Relaxed structures: amorphous SiO2/HfO2 with an oxide layer of 75% U and 25% Ac

Each slab has the added oxide between SiO2 below and HfO2 above. Learned potentials melted, quenched and relaxed it. DFT then relaxed only its middle, for up to 12 steps.

A slab (Ac2Hf24O117Si24U6), relaxed in r2SCAN:
173
Lattice="10.5 0 0 0 10.5 0 0 0 31" pbc="T T F"
O 1.498 8.148 5.464
O 4.139 8.991 5.593
O 9.318 9.075 5.565
O 6.758 9.815 5.833
O 3.448 6.298 5.883
Si 2.994 7.885 6.066
Si 0.307 8.926 6.255
O 0.81 10.486 6.358
Si 5.265 9.789 6.519
Si 8.231 9.89 6.492
O 5.073 0.924 6.694
O 8.931 0.849 6.883
O 4.364 3.748 6.924
O 0.397 2.699 7.136
Si 3.603 5.219 7.144
Si 0.012 1.104 7.246
Si 4.455 2.186 7.531
O 2.082 4.79 7.575
O 2.952 1.601 7.729
O 2.825 8.132 7.674
O 10.45 8.149 7.673
O 5.263 8.869 7.897
O 8.076 9.159 7.924
Si 1.056 3.74 8.244
O 4.382 6.175 8.252
O 8.307 6.559 8.344
Si 4.171 7.804 8.533
Si 9.045 8.014 8.502
O 0.596 0.721 8.744
O 5.297 2.321 8.93
O 6.665 4.502 9.045
Si 2.056 1.378 9.062
O 10.365 4.466 9.051
O 1.78 2.928 9.463
Si 7.487 5.801 9.496
Si 5.802 3.475 9.988
O 6.44 6.855 10.052
O 4.149 8.009 10.138
O 9.1 8.336 10.079
O 2.871 0.619 10.246
O 9.161 2.665 10.491
Si 9.676 4.207 10.462
O 4.574 4.258 10.743
O 8.485 5.292 10.662
Si 5.393 7.491 11.059
O 6.702 2.892 11.214
O 0.524 7.268 11.353
Si 9.822 8.343 11.496
O 0.2 4.584 11.626
Si 8.126 2.231 11.687
O 2.497 5.711 11.68
O 6.244 8.694 11.705
Si 3.299 0.698 11.83
O 10.374 9.832 11.807
O 7.8 0.684 11.991
Si 3.97 5.127 11.984
Si 0.965 5.909 12.098
O 4.918 6.437 12.182
O 4.773 0.242 12.26
O 3.107 2.223 12.295
O 2.246 10.332 12.703
O 8.905 7.961 12.813
O 8.93 2.873 12.97
Si 0.71 10.231 13.134
U 6.54 9.956 13.213
O 3.789 4.37 13.408
Si 2.837 3.06 13.644
O 1.239 3.354 13.626
O 0.523 6.147 13.68
O 0.089 1.05 13.833
Si 10.277 2.663 13.888
O 0.674 8.935 14.152
O 6.11 8.378 14.408
O 6.891 0.497 14.694
U 9.74 7.375 14.736
O 3.26 2.366 15.022
O 3.579 9.706 15.236
O 9.851 3.344 15.281
O 8.297 6.079 15.569
O 8.516 8.583 15.607
O 7.023 3.151 15.918
U 2.412 8.575 15.973
Hf 6.623 7.476 16.134
O 4.419 7.159 16.166
O 0.832 7.372 16.21
O 0.995 10.284 16.33
Si 3.637 2.327 16.611
U 8.428 3.902 16.73
O 4.808 1.324 16.951
O 3.96 3.847 17.164
O 9.086 1.83 17.291
O 6.29 5.744 17.339
Ac 6.939 0.52 17.438
O 2.212 1.959 17.44
O 6.391 8.636 17.646
U 4.387 5.901 17.836
U 0.416 0.783 17.874
O 2.645 8.764 17.915
O 9.652 4.448 17.952
O 2.587 5.915 18.186
O 9.61 9.819 18.294
O 0.293 2.147 19.482
Ac 2.477 3.517 19.513
O 4.391 7.408 19.621
O 7.67 2.264 19.747
O 1.242 10.364 19.698
O 4.652 4.857 19.762
O 4.576 2.195 19.856
O 7.7 4.764 19.944
O 7.785 7.543 19.858
O 0.716 7.783 19.926
O 7.554 10.094 19.855
Hf 2.597 8.763 20.047
O 4.342 9.952 19.955
O 0.519 4.85 20.072
Hf 9.411 8.698 20.121
Hf 6.025 8.693 20.177
Hf 9.402 3.616 20.258
Hf 6.079 3.398 20.407
Hf 0.812 0.921 21.433
Hf 4.266 0.881 21.401
Hf 7.766 0.883 21.419
O 2.46 1.984 21.443
Hf 4.264 6.103 21.44
Hf 7.763 6.167 21.444
Hf 0.811 6.256 21.427
O 2.623 7.329 21.501
O 9.514 2.056 21.625
O 5.989 7.286 21.648
O 9.497 7.258 21.672
O 9.547 9.993 21.703
O 2.61 4.849 21.823
O 6.091 2.009 21.852
O 5.991 4.749 21.932
O 9.362 4.732 21.94
O 2.486 9.972 21.851
O 6.042 9.966 21.875
O 4.258 0.643 23.538
O 7.777 0.645 23.543
O 0.772 0.651 23.543
O 0.774 5.9 23.538
O 4.274 5.896 23.541
O 7.755 5.899 23.543
O 0.768 3.377 23.74
O 4.267 3.367 23.724
O 7.762 3.373 23.73
O 0.772 8.623 23.73
O 4.271 8.619 23.732
O 7.774 8.623 23.74
Hf 2.52 4.49 24.021
Hf 6.012 4.492 24.025
Hf 9.515 4.488 24.023
Hf 2.521 9.741 24.023
Hf 6.02 9.734 24.022
Hf 9.524 9.742 24.029
Hf 0.769 1.904 25.127
Hf 4.264 1.903 25.119
Hf 7.765 1.906 25.121
Hf 0.772 7.156 25.121
Hf 4.27 7.153 25.125
Hf 7.769 7.152 25.127
O 2.516 0.612 25.499
O 6.015 0.612 25.485
O 9.522 0.614 25.5
O 2.522 3.055 25.549
O 6.012 3.053 25.549
O 9.511 3.053 25.549
O 2.522 5.863 25.493
O 6.015 5.861 25.503
O 9.518 5.863 25.489
O 2.52 8.305 25.551
O 6.019 8.303 25.552
O 9.525 8.303 25.552

A slab (Ac2Hf24O117Si24U6), relaxed in r2SCAN:
173
Lattice="10.5 0 0 0 10.5 0 0 0 30" pbc="T T F"
O 9.98 6.447 5.02
O 8.835 9.25 5.04
O 8.344 1.584 5.447
O 1.002 4.284 5.366
Si 9.176 7.733 5.658
O 4.013 0.08 5.821
O 3.7 4.014 5.783
O 8.813 4.104 5.761
O 5.351 8.254 5.814
O 2.123 1.965 5.886
Si 10.143 5.045 5.86
O 7.734 7.048 5.85
Si 8.335 0.041 5.969
O 6.27 3.27 6.032
Si 2.203 3.553 6.191
O 1.362 9.98 6.245
Si 7.845 2.907 6.282
O 6.756 10.362 6.309
O 5.545 5.747 6.402
Si 5.262 9.753 6.438
Si 2.582 0.539 6.474
Si 6.294 7.138 6.531
Si 5.084 4.227 6.6
O 10.095 8.07 6.955
O 9.394 0.018 7.224
Si 0.196 9.522 7.31
O 10.331 5.324 7.462
O 1.98 3.914 7.78
O 7.871 2.614 7.897
O 4.989 9.603 8.024
O 2.798 0.661 8.073
O 6.611 7.559 8.079
O 4.756 4.007 8.169
Si 0.583 4.335 8.509
O 10.26 2.956 8.682
O 0.914 9.46 8.759
O 3.457 6.271 8.862
Si 6.042 8.796 9.006
Si 8.691 3.144 9.139
O 8.448 4.757 9.292
Si 4.558 5.12 9.32
Si 2.101 10.42 9.345
O 7.363 9.734 9.395
O 1.053 5.176 9.821
O 5.981 5.593 9.892
Si 2.463 5.892 10.148
O 3.094 9.468 10.21
Si 7.566 5.661 10.296
O 1.366 0.897 10.419
O 8.146 2.521 10.525
O 8.155 7.113 10.512
O 5.727 8.305 10.511
O 3.637 4.798 10.685
O 2.274 7.112 11.153
O 9.528 10.317 11.18
U 7.79 9.11 11.305
Si 2.669 8.654 11.57
Si 0.519 0.223 11.66
O 7.499 4.838 11.736
Si 8.187 3.355 11.934
O 1.345 9.4 12.145
O 9.757 3.554 12.228
O 6.446 10.421 12.256
O 3.851 8.517 12.648
O 8.683 8.354 12.839
O 0.45 1.264 12.888
Ac 5.057 6.147 12.91
O 7.373 2.607 13.083
Si 0.175 2.793 13.328
O 1.584 3.537 13.508
O 3.822 0.765 13.662
U 5.148 9.953 13.848
O 3.148 5.655 13.908
O 6.288 8.29 13.851
O 5.292 3.9 14.191
Si 6.48 2.819 14.419
Si 2.029 4.735 14.547
O 9.779 2.834 14.668
O 8.239 10.242 14.697
O 0.746 5.651 14.897
O 6.077 1.384 15.079
U 8.315 8.501 15.099
O 8.4 6.631 15.395
O 5.542 6.307 15.537
O 4.276 9.494 15.616
O 7.201 3.562 15.704
O 2.549 3.927 15.896
O 10.322 8.246 15.997
Ac 3.22 1.339 16.147
Si 10.05 2.622 16.245
O 0.74 1.505 16.351
U 5.399 4.755 16.494
Hf 10.212 6.219 16.452
O 6.654 8.599 16.607
O 4.917 2.947 16.92
O 0.009 4.041 16.908
O 8.837 1.95 17.043
Hf 6.865 1.976 17.302
O 8.806 9.833 17.302
O 5.412 0.375 17.518
U 0.117 10.074 17.494
O 1.982 10.052 17.517
O 3.748 5.309 17.665
Hf 1.924 4.311 17.905
O 1.155 6.266 17.888
U 5.235 8.923 17.896
O 6.779 3.784 18.248
O 9.072 6.447 18.226
O 5.839 6.656 18.389
O 2.747 2.608 18.578
O 3.539 7.986 18.745
O 0.132 8.554 19.008
O 7.019 1.454 19.258
O 10.349 0.778 19.365
O 6.878 8.904 19.361
O 0.119 4.337 19.536
Hf 7.635 6.902 19.461
Hf 4.194 6.088 19.604
Hf 0.246 6.435 19.709
O 2.548 4.894 19.891
O 4.679 9.972 19.922
Hf 6.809 3.432 20.316
O 4.989 4.4 20.328
Hf 10.339 2.581 20.353
O 7.594 5.231 20.411
Hf 3.409 3.051 20.464
Hf 6.631 0.07 20.603
Hf 3.134 8.901 20.636
O 9.147 7.435 20.785
Hf 10.239 9.492 20.761
O 1.617 7.322 20.932
O 5.173 1.958 21.016
O 4.754 7.338 21.028
O 1.643 10.059 20.988
O 1.645 2.275 21.084
O 8.513 2.476 21.058
O 8.477 10.255 21.126
O 3.317 3.39 22.658
O 6.821 3.395 22.66
O 10.318 3.392 22.654
O 3.332 8.644 22.665
O 6.827 8.646 22.67
O 10.323 8.641 22.667
O 10.323 0.867 22.849
O 3.323 0.868 22.855
O 6.823 0.871 22.861
O 3.323 6.121 22.853
O 6.823 6.122 22.86
O 10.323 6.12 22.853
Hf 1.572 1.986 23.139
Hf 5.072 1.986 23.146
Hf 8.574 1.986 23.143
Hf 1.574 7.237 23.148
Hf 5.074 7.238 23.152
Hf 8.574 7.24 23.153
Hf 10.321 4.65 24.238
Hf 3.319 4.651 24.239
Hf 6.821 4.651 24.244
Hf 3.324 9.902 24.247
Hf 10.325 9.904 24.245
Hf 6.824 9.904 24.251
O 1.57 3.361 24.608
O 5.07 3.361 24.613
O 8.572 3.362 24.612
O 1.576 8.612 24.617
O 5.075 8.614 24.622
O 8.575 8.613 24.625
O 1.571 0.554 24.671
O 5.071 0.554 24.675
O 8.578 0.555 24.672
O 1.572 5.8 24.669
O 5.069 5.8 24.675
O 8.574 5.801 24.673

A slab (Ac2Hf24O117Si24U6), relaxed in r2SCAN:
173
Lattice="10.5 0 0 0 10.5 0 0 0 30" pbc="T T F"
O 6.786 10.088 5.05
O 4.285 0.281 5.244
O 1.712 0.873 5.179
O 9.535 0.22 5.255
O 4.627 8.132 5.31
O 7.779 2.079 5.61
O 3.583 2.873 5.602
O 4.343 5.45 5.557
O 2.183 6.984 5.625
Si 5.308 9.598 5.661
Si 8.001 0.454 5.788
Si 3.167 1.306 5.811
O 9.868 6.897 5.934
Si 0.483 0.132 5.99
Si 3.774 6.914 6.021
O 8.024 4.979 6.201
O 0.832 9.074 6.264
Si 4.42 4.039 6.385
Si 0.841 7.464 6.413
Si 7.532 3.424 6.533
O 5.934 3.531 6.592
Si 8.569 6.41 6.824
O 7.524 7.674 7.066
O 5.565 9.463 7.258
O 7.997 10.326 7.317
O 0.487 0.898 7.437
O 3.092 1.121 7.416
O 3.866 6.94 7.666
Si 7.041 9.083 7.819
O 8.294 2.97 7.885
O 3.903 4.361 7.899
O 1.005 6.893 7.937
O 9.058 6.115 8.334
Si 1.804 0.98 8.382
Si 3.947 5.738 8.772
Si 10.279 6.889 9.062
O 2.047 10.033 9.081
O 5.528 5.867 9.216
O 1.525 2.142 9.444
O 7.045 8.97 9.404
Si 8.129 2.881 9.552
O 9.564 8.237 9.606
O 7.566 4.317 10.035
O 2.989 5.982 10.022
O 7.118 1.783 10.293
O 9.591 2.584 10.252
Si 6.584 5.56 10.396
Si 8.118 8.332 10.447
O 0.44 6.261 10.451
Si 0.472 1.868 10.679
O 7.574 6.8 10.748
Si 1.833 9.931 10.672
O 0.406 0.235 10.933
Si 1.95 6.734 10.985
O 1.959 8.358 11.041
O 2.969 0.38 11.367
O 3.914 2.999 11.358
O 5.574 5.175 11.608
O 8.3 9.163 11.761
Si 6.815 1.503 11.901
O 1.364 2.397 11.943
Si 2.916 1.88 12.034
Si 4.93 3.876 12.305
O 5.939 0.286 12.473
O 2.033 6.145 12.473
O 6.217 2.907 12.611
O 8.235 1.584 12.734
O 10.301 4.14 12.811
O 7.998 5.043 13.018
U 10.121 5.934 13.12
O 3.512 1.707 13.52
O 9.779 7.658 13.521
O 4.185 4.36 13.635
O 2.94 9.615 13.891
U 8.32 3.429 14.03
Ac 8.241 9.729 14.005
U 4.389 0.016 14.372
Hf 3.063 5.773 14.358
O 4.163 7.329 14.402
O 6.625 8.088 14.509
O 1.066 6.048 14.708
O 9.376 1.923 15.004
O 5.815 0.973 15.101
O 9.402 4.913 15.079
O 1.512 2.293 15.18
O 0.313 10.215 15.161
Si 5.401 7.67 15.446
Si 0.293 1.314 15.5
O 7.044 3.439 15.567
O 5.001 9.122 16.176
O 2.781 5.217 16.359
O 2.992 0.362 16.548
O 5.255 6.505 16.566
O 0.086 7.522 16.698
O 7.755 0.772 16.835
O 4.418 2.696 16.84
U 0.425 5.586 16.765
O 7.791 8.285 16.912
Hf 1.21 9.414 16.91
Hf 2.445 2.398 16.99
U 6.379 2.145 17.147
O 2.762 8.095 17.12
O 0.433 1.181 17.166
O 0.667 3.792 17.192
O 9.151 5.621 17.884
Hf 3.705 6.388 17.883
Hf 4.088 9.611 17.99
O 10.12 9.487 18.121
O 8.406 2.753 18.214
O 5.552 0.579 18.417
Hf 9.215 0.85 18.432
U 8.64 7.888 18.431
O 6.177 3.536 18.668
O 1.599 6.165 18.691
O 2.136 9.945 18.728
O 4.757 7.896 18.928
O 2.295 2.75 18.985
O 7.128 6.334 19.064
O 7.934 9.926 19.241
Hf 8.057 4.458 19.307
O 4.287 5.417 19.597
O 10.001 1.572 20.031
O 9.613 7.41 19.987
O 9.923 4.529 20.208
O 4.234 10.089 20.206
Hf 6.269 10.144 20.349
Hf 0.845 2.937 20.399
Ac 4.596 3.052 20.532
Hf 0.802 6.276 20.49
Hf 5.751 6.531 20.454
Hf 2.361 9.942 20.677
O 6.71 4.756 21.003
O 6.543 1.371 21.089
O 1.818 4.661 21.127
O 1.686 8.079 21.054
O 6.597 8.262 21.076
O 1.919 1.317 21.155
O 3.195 2.976 22.739
O 8.446 2.972 22.735
O 3.196 6.474 22.738
O 8.445 6.471 22.736
O 3.195 9.973 22.738
O 8.444 9.97 22.736
O 0.667 2.972 22.934
O 5.918 2.971 22.933
O 0.667 6.473 22.933
O 5.916 6.471 22.931
O 0.667 9.973 22.933
O 5.916 9.972 22.931
Hf 1.779 1.223 23.222
Hf 7.029 1.221 23.218
Hf 1.78 4.724 23.222
Hf 7.03 4.721 23.218
Hf 1.781 8.223 23.221
Hf 7.029 8.222 23.218
Hf 4.444 2.971 24.323
Hf 9.692 2.971 24.322
Hf 4.443 6.471 24.322
Hf 9.692 6.471 24.321
Hf 4.444 9.971 24.323
Hf 9.693 9.97 24.322
O 0.338 1.221 24.746
O 3.146 1.225 24.696
O 5.588 1.221 24.744
O 8.395 1.224 24.693
O 0.337 4.722 24.744
O 3.146 4.728 24.698
O 5.588 4.72 24.744
O 8.396 4.723 24.694
O 0.338 8.222 24.746
O 3.146 8.224 24.697
O 5.589 8.221 24.742
O 8.396 8.222 24.693

A slab (Ac2Hf24O117Si24U6), relaxed in r2SCAN:
173
Lattice="10.5 0 0 0 10.5 0 0 0 30" pbc="T T F"
O 10.209 9.089 5.121
O 7.659 10.104 5.111
O 9.969 1.146 5.209
O 5.818 1.536 5.226
O 5.078 9.391 5.186
O 4.571 6.675 5.302
O 2.568 8.235 5.321
O 1.618 2.688 5.472
Si 9.177 10.267 5.642
Si 6.171 0 5.687
O 4.926 4.071 5.673
O 2.42 5.132 5.713
Si 4.148 8.184 5.776
Si 1.2 8.951 5.835
O 1.77 10.483 5.847
O 7.561 3.459 5.861
Si 0.911 1.338 5.978
Si 6.017 2.934 6.065
Si 4.015 5.354 6.09
Si 1.333 4.062 6.306
O 10.188 4.301 6.313
Si 8.727 3.839 6.95
O 0.701 8.116 7.139
O 6.209 0.022 7.317
O 9.097 10.41 7.282
O 4.386 8.223 7.398
O 0.667 1.459 7.577
O 5.759 2.565 7.636
O 4.184 5.686 7.699
O 1.819 3.884 7.828
O 8.077 5.046 7.811
O 8.884 2.545 7.923
Si 9.695 1.157 8.167
Si 5.887 1.155 8.427
Si 4.749 7.035 8.459
O 6.361 6.863 8.669
Si 0.97 7.788 8.674
O 1.481 6.253 8.926
O 4.493 0.225 9.003
O 2.144 8.965 8.986
Si 7.229 5.568 9.115
Si 1.719 4.672 9.245
Si 3.634 9.409 9.587
O 6.825 1.374 9.693
O 10.222 8.039 9.655
O 9.923 1.322 9.792
O 6.299 4.372 9.792
O 4.291 7.87 9.769
O 0.426 3.969 9.929
O 2.99 4.468 10.246
O 8.088 6.208 10.311
Si 10.003 2.817 10.538
O 8.481 3.414 10.548
O 4.668 2.575 11.145
O 3.415 9.852 11.136
U 6.692 2.844 11.192
Si 10.238 8.248 11.28
Si 3.656 3.842 11.604
O 9.426 9.591 11.629
O 1.282 8.393 11.716
Si 8.048 6.619 11.874
O 10.233 2.554 12.085
O 9.62 6.976 12.092
Si 2.195 9.651 12.148
O 1.306 0.515 12.151
O 4.865 4.794 12.213
O 7.567 1.339 12.304
O 7.226 7.903 12.422
O 7.369 5.316 12.619
Hf 9.84 0.724 12.681
O 2.559 3.473 12.704
O 3.535 7.003 12.722
Si 5.962 4.983 13.41
O 5.197 9.323 13.372
U 6.946 9.687 13.617
O 4.047 1.544 13.74
O 2.646 9.604 13.709
O 6.301 3.397 13.796
U 2.294 1.685 14.12
O 8.692 10.096 14.133
O 10.118 4.816 14.171
O 1.458 7.221 14.314
U 3.558 7.652 14.373
O 0.287 1.114 14.459
O 5.566 6.009 14.562
U 1.083 5.348 15.048
O 6.503 0.963 15.273
Si 6.504 2.638 15.284
O 1.551 3.187 15.329
O 6.76 8.725 15.524
O 2.88 5.709 15.621
O 7.845 3.155 15.983
O 3.946 8.488 16.047
O 2.855 0.945 16.091
O 5.148 3.139 16.061
O 10.064 6.173 16.531
Ac 9.822 1.876 16.683
Ac 6.382 6.432 16.926
Hf 6.499 10.07 17.026
Hf 4.137 2.136 17.377
Hf 2.627 9.766 17.384
O 1.801 8.005 17.485
O 4.661 0.159 17.694
O 10.427 3.929 17.83
O 8.108 0.239 17.91
O 0.966 0.39 17.86
Si 9.802 5.427 17.907
O 2.528 3.09 18.219
O 6.817 8.491 18.218
O 8.214 5.571 18.325
O 5.329 2.638 18.826
O 0.121 5.956 19.224
O 5.737 5.926 19.291
O 10.148 8.752 19.267
Hf 1.394 7.523 19.386
O 2.483 9.523 19.399
O 2.707 5.906 19.57
Hf 8.273 9.155 19.581
U 1.591 3.927 19.69
Hf 0.55 0.166 19.841
O 0.113 2.201 19.935
Hf 7.524 5.63 20.279
O 9.102 0.245 20.55
O 8.597 3.979 20.632
O 7.793 7.571 20.728
O 4.259 0.699 20.807
Hf 5.152 2.404 20.771
O 3.513 3.824 20.762
Hf 4.387 5.837 20.782
O 4.327 7.804 20.986
O 6.914 1.453 21.234
Hf 8.878 2.207 21.264
O 0.93 4.401 21.333
O 6.103 4.497 21.338
O 1.598 8.088 21.32
Hf 3.324 9.52 21.282
O 1.629 0.55 21.41
O 5.053 2.584 22.984
O 10.303 2.582 22.98
O 5.056 6.083 22.983
O 10.308 6.085 22.983
O 5.056 9.586 22.985
O 10.305 9.587 22.983
O 2.331 2.584 23.182
O 7.582 2.583 23.18
O 2.335 6.082 23.181
O 7.584 6.083 23.178
O 2.334 9.584 23.181
O 7.583 9.584 23.187
Hf 1.22 0.833 23.466
Hf 6.471 0.833 23.47
Hf 1.221 4.333 23.467
Hf 6.47 4.333 23.467
Hf 1.222 7.833 23.467
Hf 6.472 7.833 23.468
Hf 3.806 2.583 24.571
Hf 9.057 2.582 24.567
Hf 3.808 6.082 24.57
Hf 9.057 6.082 24.568
Hf 3.808 9.583 24.57
Hf 9.06 9.582 24.571
O 5.104 0.835 24.942
O 10.356 0.834 24.94
O 5.103 4.332 24.94
O 10.353 4.333 24.938
O 5.105 7.831 24.941
O 10.355 7.835 24.939
O 2.662 0.834 24.993
O 7.914 0.835 24.995
O 2.661 4.334 24.996
O 7.912 4.333 24.991
O 2.664 7.834 24.992
O 7.913 7.83 24.994

A slab (Ac2Hf24O117Si24U6), relaxed in r2SCAN:
173
Lattice="10.5 0 0 0 10.5 0 0 0 31" pbc="T T F"
O 7.376 3.233 5.359
O 6.539 0.26 5.767
Si 7.037 1.801 6.144
O 9.09 5.178 6.26
O 6.461 5.6 6.313
Si 7.638 4.477 6.4
O 8.537 1.467 6.672
O 10.352 9.984 6.729
O 4.227 7.091 6.773
O 6.605 8.215 6.832
O 5.668 2.308 6.884
O 0.634 2.072 6.953
O 10.481 7.232 6.988
Si 6.073 9.755 6.984
Si 5.798 6.813 7.142
O 4.453 9.65 7.121
Si 9.944 0.983 7.259
O 3.15 3.108 7.349
O 2.06 8.692 7.254
O 0.946 4.693 7.361
Si 10.15 5.696 7.385
Si 0.469 8.68 7.505
Si 3.575 8.362 7.591
Si 1.544 3.213 7.69
O 7.687 3.846 7.898
Si 4.573 2.698 8.01
O 6.627 10.364 8.4
O 5.784 6.479 8.75
O 9.738 0.863 8.859
O 5.279 3.87 8.925
O 9.519 5.755 8.878
O 4.537 1.378 8.966
O 0.088 8.867 9.087
O 3.736 7.984 9.18
O 1.504 2.949 9.278
Si 6.876 3.673 9.283
Si 5.978 0.838 9.531
O 6.978 2.103 9.69
Si 5.104 7.313 9.945
Si 10.084 10.187 10.119
Ac 0.628 6.616 10.342
O 7.403 4.545 10.533
O 6.345 8.212 10.476
Si 0.571 2.484 10.581
O 9.653 3.256 10.719
O 8.564 9.807 10.684
O 0.464 0.886 10.892
O 5.97 0.137 10.963
O 4.585 6.462 11.201
Si 7.066 9.457 11.203
O 0.434 8.944 11.412
Si 8.742 4.41 11.469
O 9.608 5.724 11.738
O 1.404 3.117 11.831
O 3.764 4.139 12.286
O 2.264 7.3 12.304
Si 1.487 8.708 12.613
O 7.026 9.266 12.801
O 2.407 10.028 12.893
Si 2.463 3.388 12.985
O 8.279 3.935 12.981
U 4.036 5.915 13.173
O 5.984 5.165 13.646
O 2.906 1.996 13.689
Si 2.246 0.581 14.094
Si 7.159 4.165 14.112
O 2.048 4.525 14.053
O 4.31 7.396 14.113
O 0.776 8.49 14.052
Si 7.488 9.202 14.318
O 6.612 2.635 14.383
O 8.68 8.126 14.407
O 0.716 0.873 14.644
O 7.958 0.213 14.852
Si 10.139 8.012 15.089
O 6.321 8.723 15.339
Si 7.092 1.502 15.412
O 3.017 10.495 15.403
O 7.715 4.649 15.593
O 10.451 6.646 15.778
O 5.636 0.866 15.894
O 4.118 4.93 15.903
O 10.15 9.221 16.244
Ac 0.962 4.722 16.264
U 10.228 0.67 16.485
O 8.119 2.091 16.536
O 0.302 2.387 16.942
O 3.305 2.271 17.041
U 4.106 0.416 17.087
U 6.068 7.717 17.147
O 4.303 8.06 17.082
O 7.813 7.572 17.286
Hf 7.751 3.989 17.468
O 5.891 2.881 17.646
U 4.349 4.094 17.618
O 6.171 5.423 18.04
O 9.454 4.748 18.086
O 2.614 5.038 18.14
O 5.938 9.896 18.101
O 2.588 10.352 18.107
O 9.515 0.218 18.203
O 4.375 1.145 19.719
O 7.676 3.828 19.811
O 4.358 3.852 19.826
O 7.76 1.153 19.94
O 0.805 6.421 19.898
O 0.847 1.158 20
O 4.349 6.362 19.989
O 7.845 6.373 20.008
O 7.819 9.144 20.017
O 0.804 9.189 20.029
O 0.849 3.916 20.059
Hf 9.627 5.212 20.11
O 4.314 9.148 20.069
U 6.101 10.419 20.132
Hf 2.473 5.269 20.245
Hf 6.13 5.318 20.297
Hf 2.491 10.426 20.259
Hf 9.632 10.492 20.253
Hf 0.826 2.558 21.485
Hf 4.306 2.593 21.465
Hf 7.818 2.616 21.455
Hf 0.793 7.803 21.485
Hf 4.284 7.759 21.535
Hf 7.903 7.761 21.534
O 2.654 1.437 21.667
O 6.018 1.437 21.698
O 9.536 1.465 21.688
O 2.535 6.695 21.739
O 9.604 6.668 21.73
O 6.09 6.731 21.781
O 2.661 3.975 21.908
O 6.052 3.986 21.905
O 9.472 3.979 21.851
O 2.563 9.221 21.947
O 6.078 9.248 21.939
O 9.552 9.221 21.945
O 0.82 2.836 23.613
O 4.314 2.837 23.612
O 7.817 2.841 23.608
O 0.815 8.088 23.61
O 4.323 8.089 23.608
O 7.814 8.089 23.611
O 0.816 0.112 23.81
O 4.32 0.113 23.804
O 7.818 0.117 23.795
O 0.82 5.362 23.806
O 4.317 5.364 23.802
O 7.817 5.365 23.803
Hf 2.568 4.247 24.098
Hf 6.066 4.249 24.093
Hf 9.567 4.251 24.093
Hf 2.567 9.5 24.093
Hf 6.07 9.497 24.093
Hf 9.565 9.5 24.094
Hf 0.817 1.585 25.198
Hf 4.319 1.582 25.195
Hf 7.817 1.584 25.189
Hf 0.818 6.834 25.194
Hf 4.319 6.833 25.193
Hf 7.816 6.834 25.194
O 2.569 0.434 25.621
O 6.072 0.433 25.618
O 9.562 0.436 25.621
O 2.567 2.875 25.572
O 6.066 2.874 25.563
O 9.566 2.877 25.565
O 2.569 5.686 25.621
O 6.066 5.683 25.62
O 9.567 5.685 25.619
O 2.568 8.127 25.562
O 6.067 8.126 25.569
O 9.562 8.127 25.566
